Relaxed surfaces of Cd4Ta2O9 (P-3c1)

Miller indices refer to the conventional cell with roughly a = 5.5 Å, c = 14.7 Å. A slab's termination, or an adsorbate's site, needn't be the most stable one. Unless it was free, the lattice is the bulk crystal's, which may come from another functional.

A (10-12) slab (24 Cd, 54 O and 12 Ta atoms), relaxed in r2SCAN with the first 34 atoms held:
90
Lattice="5.5512 0 0 0 17.5298 0 0 0 27.8947" pbc="T T F"
Cd 0 0.173 11.677
Cd 2.776 8.938 11.677
Cd 0 6.809 12.198
Cd 2.776 15.574 12.198
O 3.75 1.637 12.405
O 4.577 10.402 12.405
O 4.482 4.65 12.53
O 3.845 13.415 12.53
O 3.503 7.246 12.894
O 4.824 16.011 12.894
Ta 2.776 5.259 13.097
Ta 0 14.024 13.097
Cd 0 2.879 13.452
Cd 2.776 11.644 13.452
O 2.043 3.724 13.941
O 1.321 6.555 13.947
O 0.732 12.489 13.941
O 1.454 15.32 13.947
O 0.732 0.622 13.953
O 2.043 9.387 13.953
Cd 2.776 1.467 14.443
Cd 0 10.232 14.443
Ta 2.776 7.851 14.798
Ta 0 16.616 14.798
O 3.503 5.864 15.001
O 4.824 14.629 15.001
O 4.482 8.461 15.365
O 3.845 17.226 15.365
O 4.577 2.708 15.49
O 3.75 11.473 15.49
Cd 0 6.301 15.697
Cd 2.776 15.066 15.697
Cd 2.776 4.173 16.217
Cd 0 12.938 16.217
O 4.508 7.967 7.588
O 3.819 16.732 7.588
Cd 0.023 0.255 8.171
Cd 2.753 9.02 8.171
O 1.652 7.002 8.54
O 1.123 15.767 8.54
O 1.922 0.981 8.882
O 0.853 9.746 8.882
Ta 0.037 7.845 9.069
Ta 2.739 16.61 9.069
Cd 2.832 5.519 9.537
Cd 5.495 14.284 9.537
O 4.21 0.44 9.943
O 3.467 3.331 9.921
O 4.865 6.211 9.933
O 4.117 9.205 9.943
O 4.859 12.096 9.921
O 3.461 14.976 9.933
Cd 5.492 4.081 10.574
Cd 2.834 12.846 10.574
Ta 2.791 1.721 10.689
Ta 5.535 10.486 10.689
O 0.72 8.464 11.024
O 2.055 17.228 11.024
O 1.064 2.33 11.295
O 1.711 11.095 11.295
O 1.768 5.302 11.481
O 1.008 14.067 11.481
O 1.768 7.809 16.414
O 1.008 16.573 16.414
O 1.711 2.016 16.599
O 1.064 10.781 16.599
O 0.72 4.647 16.871
O 2.055 13.412 16.871
Ta 5.535 2.624 17.205
Ta 2.791 11.389 17.205
Cd 2.834 0.265 17.321
Cd 5.492 9.03 17.321
O 4.859 1.014 17.974
O 4.117 3.906 17.951
O 4.865 6.899 17.961
O 3.467 9.779 17.974
O 4.21 12.671 17.951
O 3.461 15.664 17.961
Cd 2.832 7.592 18.357
Cd 5.495 16.357 18.357
Ta 0.037 5.266 18.826
Ta 2.739 14.031 18.826
O 0.853 3.365 19.013
O 1.922 12.13 19.013
O 1.652 6.108 19.355
O 1.123 14.873 19.355
Cd 2.753 4.091 19.724
Cd 0.023 12.856 19.724
O 4.508 5.143 20.307
O 3.819 13.908 20.307

A (10-12) slab (40 Cd, 90 O and 20 Ta atoms), relaxed in r2SCAN with the first 54 atoms held:
150
Lattice="5.5512 0 0 0 17.5298 0 0 0 35.9343" pbc="T T F"
Cd 2.776 1.467 14.443
Cd 0 10.232 14.443
Ta 2.776 7.851 14.798
Ta 0 16.616 14.798
O 3.503 5.864 15.001
O 4.824 14.629 15.001
O 4.482 8.461 15.365
O 3.845 17.226 15.365
O 4.577 2.708 15.49
O 3.75 11.473 15.49
Cd 0 6.301 15.697
Cd 2.776 15.066 15.697
Cd 2.776 4.173 16.217
Cd 0 12.938 16.217
O 1.801 7.765 16.425
O 0.974 16.53 16.425
O 1.707 2.013 16.55
O 1.069 10.778 16.55
O 0.727 4.609 16.914
O 2.048 13.374 16.914
Ta 0 2.622 17.117
Ta 2.776 11.387 17.117
Cd 2.776 0.242 17.472
Cd 0 9.007 17.472
O 4.819 1.087 17.961
O 4.097 3.918 17.967
O 4.819 6.75 17.973
O 3.508 9.852 17.961
O 4.23 12.683 17.967
O 3.508 15.515 17.973
Cd 2.776 7.595 18.462
Cd 0 16.36 18.462
Ta 0 5.215 18.817
Ta 2.776 13.98 18.817
O 0.727 3.228 19.02
O 2.048 11.992 19.02
O 1.707 5.824 19.384
O 1.069 14.589 19.384
O 1.801 0.072 19.509
O 0.974 8.837 19.509
Cd 2.776 3.664 19.717
Cd 0 12.429 19.717
Cd 0 1.536 20.237
Cd 2.776 10.301 20.237
O 4.577 5.128 20.445
O 3.75 13.893 20.445
O 3.845 8.141 20.57
O 4.482 16.906 20.57
O 3.503 1.972 20.934
O 4.824 10.737 20.934
Ta 0 8.75 21.137
Ta 2.776 17.515 21.137
Cd 2.776 6.37 21.492
Cd 0 15.135 21.492
O 4.514 7.923 7.584
O 3.813 16.688 7.584
Cd 0.013 0.216 8.145
Cd 2.762 8.981 8.145
O 1.644 6.979 8.533
O 1.132 15.743 8.533
O 1.903 0.959 8.847
O 0.872 9.723 8.847
Ta 0.03 7.811 9.076
Ta 2.746 16.576 9.076
Cd 2.794 5.513 9.565
Cd 5.533 14.278 9.565
O 4.189 0.448 9.912
O 3.426 3.355 9.878
O 4.138 9.213 9.912
O 4.901 12.12 9.878
O 4.839 6.214 9.966
O 3.488 14.979 9.966
Ta 2.737 1.734 10.608
Cd 5.432 4.098 10.622
Ta 0.039 10.498 10.608
Cd 2.895 12.863 10.622
O 0.743 8.449 11.006
O 2.033 17.214 11.006
O 1.011 2.327 11.256
O 1.764 11.092 11.256
O 1.734 5.28 11.516
O 1.042 14.045 11.516
Cd 5.531 0.21 11.652
Cd 2.796 8.975 11.652
Cd 5.521 6.859 12.241
Cd 2.806 15.624 12.241
O 3.666 1.673 12.311
O 4.661 10.438 12.311
O 4.457 4.641 12.613
O 3.87 13.406 12.613
O 3.455 7.239 12.88
O 4.872 16.004 12.88
Ta 2.727 5.235 13.137
Ta 0.049 14 13.137
Cd 5.52 2.814 13.448
Cd 2.806 11.579 13.448
O 0.72 0.635 13.952
O 2 3.696 13.98
O 1.306 6.547 13.969
O 2.056 9.4 13.952
O 0.776 12.461 13.98
O 1.47 15.312 13.969
O 1.306 1.29 21.965
O 2 4.14 21.954
O 0.72 7.202 21.983
O 1.47 10.055 21.965
O 0.776 12.905 21.954
O 2.056 15.967 21.983
Cd 5.52 5.023 22.486
Cd 2.806 13.788 22.486
Ta 2.727 2.602 22.798
Ta 0.049 11.367 22.798
O 3.455 0.598 23.054
O 4.872 9.363 23.054
O 4.457 3.195 23.321
O 3.87 11.96 23.321
O 3.666 6.164 23.624
O 4.661 14.929 23.624
Cd 5.521 0.978 23.693
Cd 2.806 9.743 23.693
Cd 5.531 7.627 24.283
Cd 2.796 16.392 24.283
O 1.734 2.556 24.419
O 1.042 11.321 24.419
O 1.011 5.51 24.678
O 1.764 14.275 24.678
O 2.033 8.153 24.928
O 0.743 16.918 24.928
Cd 5.432 3.739 25.313
Ta 2.737 6.103 25.326
Cd 2.895 12.504 25.313
Ta 0.039 14.868 25.326
O 4.839 1.622 25.968
O 4.189 7.389 26.023
O 3.488 10.387 25.968
O 4.138 16.154 26.023
O 3.426 4.482 26.056
O 4.901 13.247 26.056
Cd 2.794 2.324 26.37
Cd 5.533 11.089 26.37
Ta 0.03 0.026 26.859
Ta 2.746 8.791 26.859
O 1.903 6.878 27.088
O 0.872 15.643 27.088
O 1.644 0.858 27.401
O 1.132 9.623 27.401
Cd 0.013 7.621 27.789
Cd 2.762 16.386 27.789
O 3.813 8.679 28.351
O 4.514 17.443 28.351
